Relaxed structures: I4/mcm TiSb2(101) on Fm-3m Ca(111)

5 cells of TiSb2(101) on 11 of Ca(111), with [010] along [1-21]; the film is strained by +1.9% and −2.2% in the plane and +0.7% along its normal. The learned potential PET-MAD placed the film on the substrate, for up to three pairs of terminations. DFT then relaxed up to 6 Å on each side of the interface, with the rest of the substrate held and the rest of the film rigid, and the same atoms of each slab alone.

The interface (44 Ca, 60 Sb and 30 Ti atoms), relaxed in r2SCAN+rVV10:
134
Lattice="0 6.8034 0 -21.6039 -3.4017 0 0 0 38.4" pbc="T T F"
Ca -19.641 0.012 7.444
Ca -15.713 0.012 7.444
Ca -11.785 0.012 7.444
Ca -7.857 0.012 7.444
Ca -3.929 0.012 7.444
Ca -0.001 0.012 7.444
Ca -17.677 3.413 7.444
Ca -13.749 3.413 7.444
Ca -9.821 3.413 7.444
Ca -5.893 3.413 7.444
Ca -1.965 3.413 7.444
Ca -19.638 -2.265 10.586
Ca -15.71 -2.265 10.586
Ca -17.674 1.136 10.586
Ca -13.746 1.136 10.586
Ca -9.818 1.136 10.586
Ca -5.89 1.136 10.586
Ca -1.962 1.136 10.586
Ca -11.782 4.538 10.586
Ca -7.854 4.538 10.586
Ca -3.926 4.538 10.586
Ca 0.002 4.538 10.586
Ca -2.015 5.328 13.543
Ca -11.667 2.183 13.603
Ca -15.714 2.404 13.615
Ca -9.632 -1.384 13.746
Ca -17.616 -1.14 13.721
Ca -3.933 1.745 13.71
Ca -21.567 -1.253 13.897
Ca -19.724 2.099 13.92
Ca -7.854 1.777 14.157
Ca -13.59 -1.074 14.299
Ca -5.802 5.163 14.254
Sb -15.867 -2.329 16.132
Sb -7.774 -0.743 16.658
Ca -1.067 -0.112 16.674
Ca -13.699 2.317 16.696
Ca -2.951 3.407 16.717
Ca -16.887 0.869 16.77
Ca -10.411 3.888 16.93
Ca -18.781 -2.56 17.007
Ca -10.725 0.347 16.97
Ca -6.966 3.139 17.748
Ca -20.942 0.145 17.767
Ca -4.72 -0.232 18.02
Ca -14.225 -1.672 18.854
Sb -1.583 1.713 18.985
Sb -18.739 1.969 18.992
Sb -9.679 1.958 19.221
Sb -14.929 1.447 19.515
Ti -8.235 -0.423 19.568
Sb -2.16 5.08 19.662
Ti -12.258 2.699 19.759
Ti -3.864 2.885 19.825
Ti -21.203 2.995 19.766
Sb -10.858 -1.629 19.861
Ti -17.102 -0.129 19.898
Sb -19.469 -1.628 20.044
Sb -6.281 1.47 20.132
Sb -16.659 4.124 21.042
Sb -7.995 3.985 21.066
Sb -3.669 0.382 21.338
Sb -21.027 0.526 21.286
Sb -12.322 0.42 21.364
Ti -2.024 2.789 21.776
Ti -19.267 2.863 21.799
Ti -10.589 2.855 21.83
Ti -6.344 -0.613 21.912
Ti -15.047 -0.467 21.891
Sb -13.401 3.95 22.042
Sb -8.961 0.478 22.248
Sb -4.677 3.921 22.243
Sb -0.345 0.492 22.294
Sb -17.597 0.615 22.415
Sb -10.478 -1.583 23.579
Sb -19.13 -1.548 23.586
Sb -6.132 1.818 23.604
Sb -14.774 1.881 23.551
Sb -1.847 5.214 23.58
Ti -13.129 -0.531 23.991
Ti -4.475 -0.529 24.016
Ti -17.448 2.936 24.007
Ti -8.771 2.877 23.97
Ti -0.169 2.87 23.987
Sb -15.789 -1.57 24.44
Sb -20.11 1.831 24.44
Sb -11.468 1.831 24.44
Sb -2.827 1.831 24.44
Sb -7.147 5.233 24.44
Sb -17.286 0.513 25.756
Sb -8.645 0.513 25.756
Sb -0.003 0.513 25.756
Sb -12.966 3.914 25.756
Sb -4.324 3.915 25.756
Ti -19.947 -0.55 26.202
Ti -11.306 -0.55 26.202
Ti -15.626 2.852 26.202
Ti -6.985 2.852 26.202
Ti -2.664 6.254 26.202
Sb -13.947 0.506 26.644
Sb -5.306 0.506 26.644
Sb -18.268 3.908 26.644
Sb -9.627 3.908 26.644
Sb -0.985 3.908 26.644
Sb -15.469 -1.607 27.923
Sb -19.79 1.795 27.923
Sb -11.148 1.795 27.923
Sb -2.507 1.795 27.923
Sb -6.827 5.197 27.923
Ti -18.077 -0.504 28.331
Ti -9.436 -0.504 28.331
Ti -13.757 2.898 28.331
Ti -5.115 2.898 28.331
Ti -0.794 6.3 28.331
Sb -20.71 -1.521 28.99
Sb -12.069 -1.521 28.99
Sb -16.39 1.881 28.99
Sb -7.748 1.881 28.99
Sb -3.427 5.283 28.99
Sb -18.09 -2.798 30.287
Sb -13.769 0.604 30.287
Sb -5.128 0.604 30.287
Sb -9.448 4.005 30.287
Sb -0.807 4.005 30.287
Ti -16.349 -0.638 30.449
Ti -7.707 -0.638 30.449
Ti -20.67 2.763 30.449
Ti -12.028 2.763 30.449
Ti -3.387 2.763 30.449
Sb -18.762 0.618 30.952
Sb -10.121 0.618 30.952
Sb -1.479 0.618 30.952
Sb -14.441 4.02 30.952
Sb -5.8 4.02 30.952

The strained slab of I4/mcm TiSb2(101) alone (60 Sb and 30 Ti atoms), relaxed in r2SCAN+rVV10:
90
Lattice="0 6.8034 0 -21.6039 -3.4017 0 0 0 25.6" pbc="T T F"
Sb -14.653 -1.856 6.922
Sb -18.974 1.546 6.922
Sb -10.333 1.546 6.921
Sb -1.691 1.546 6.921
Sb -6.012 4.948 6.921
Ti -17.062 -0.654 7.431
Ti -8.421 -0.654 7.431
Ti -21.383 2.748 7.431
Ti -12.741 2.748 7.431
Ti -4.1 2.748 7.431
Sb -19.644 -1.912 7.652
Sb -15.323 1.49 7.652
Sb -6.682 1.49 7.651
Sb -11.002 4.891 7.651
Sb -2.361 4.892 7.651
Sb -21.334 0.224 8.868
Sb -12.692 0.224 8.868
Sb -4.05 0.224 8.868
Sb -17.013 3.626 8.868
Sb -8.371 3.626 8.868
Ti -15.341 -0.795 9.571
Ti -6.699 -0.795 9.57
Ti -19.662 2.607 9.57
Ti -11.02 2.607 9.57
Ti -2.378 2.607 9.57
Sb -17.965 0.303 9.966
Sb -9.323 0.303 9.966
Sb -0.681 0.303 9.966
Sb -13.644 3.705 9.966
Sb -5.002 3.705 9.966
Sb -19.465 -1.811 11.279
Sb -15.144 1.591 11.279
Sb -6.503 1.591 11.279
Sb -10.824 4.993 11.279
Sb -2.182 4.993 11.279
Ti -13.465 -0.743 11.704
Ti -4.824 -0.743 11.704
Ti -17.786 2.658 11.704
Ti -9.144 2.658 11.704
Ti -0.503 2.658 11.704
Sb -16.135 -1.8 12.146
Sb -20.456 1.602 12.146
Sb -11.814 1.602 12.146
Sb -3.173 1.602 12.146
Sb -7.494 5.004 12.146
Sb -17.633 0.283 13.462
Sb -8.991 0.283 13.462
Sb -0.349 0.283 13.462
Sb -13.312 3.685 13.462
Sb -4.67 3.685 13.462
Ti -20.293 -0.779 13.908
Ti -11.652 -0.779 13.908
Ti -15.973 2.623 13.908
Ti -7.331 2.623 13.908
Ti -3.01 6.024 13.908
Sb -14.293 0.277 14.351
Sb -5.652 0.277 14.351
Sb -18.614 3.679 14.351
Sb -9.973 3.679 14.351
Sb -1.331 3.679 14.351
Sb -15.815 -1.836 15.63
Sb -20.136 1.565 15.63
Sb -11.494 1.565 15.63
Sb -2.853 1.565 15.63
Sb -7.174 4.967 15.63
Ti -18.423 -0.733 16.038
Ti -9.782 -0.733 16.038
Ti -14.103 2.669 16.038
Ti -5.461 2.669 16.038
Ti -1.14 6.07 16.038
Sb -21.057 -1.75 16.697
Sb -12.415 -1.75 16.697
Sb -16.736 1.651 16.697
Sb -8.094 1.652 16.697
Sb -3.773 5.053 16.697
Sb -14.115 0.374 17.993
Sb -5.474 0.374 17.993
Sb -18.436 3.776 17.993
Sb -9.794 3.776 17.993
Sb -1.153 3.776 17.993
Ti -16.695 -0.868 18.155
Ti -8.054 -0.868 18.155
Ti -21.016 2.534 18.155
Ti -12.374 2.534 18.155
Ti -3.733 2.534 18.155
Sb -19.108 0.389 18.658
Sb -10.467 0.389 18.658
Sb -1.825 0.389 18.658
Sb -14.787 3.79 18.658
Sb -6.146 3.79 18.658
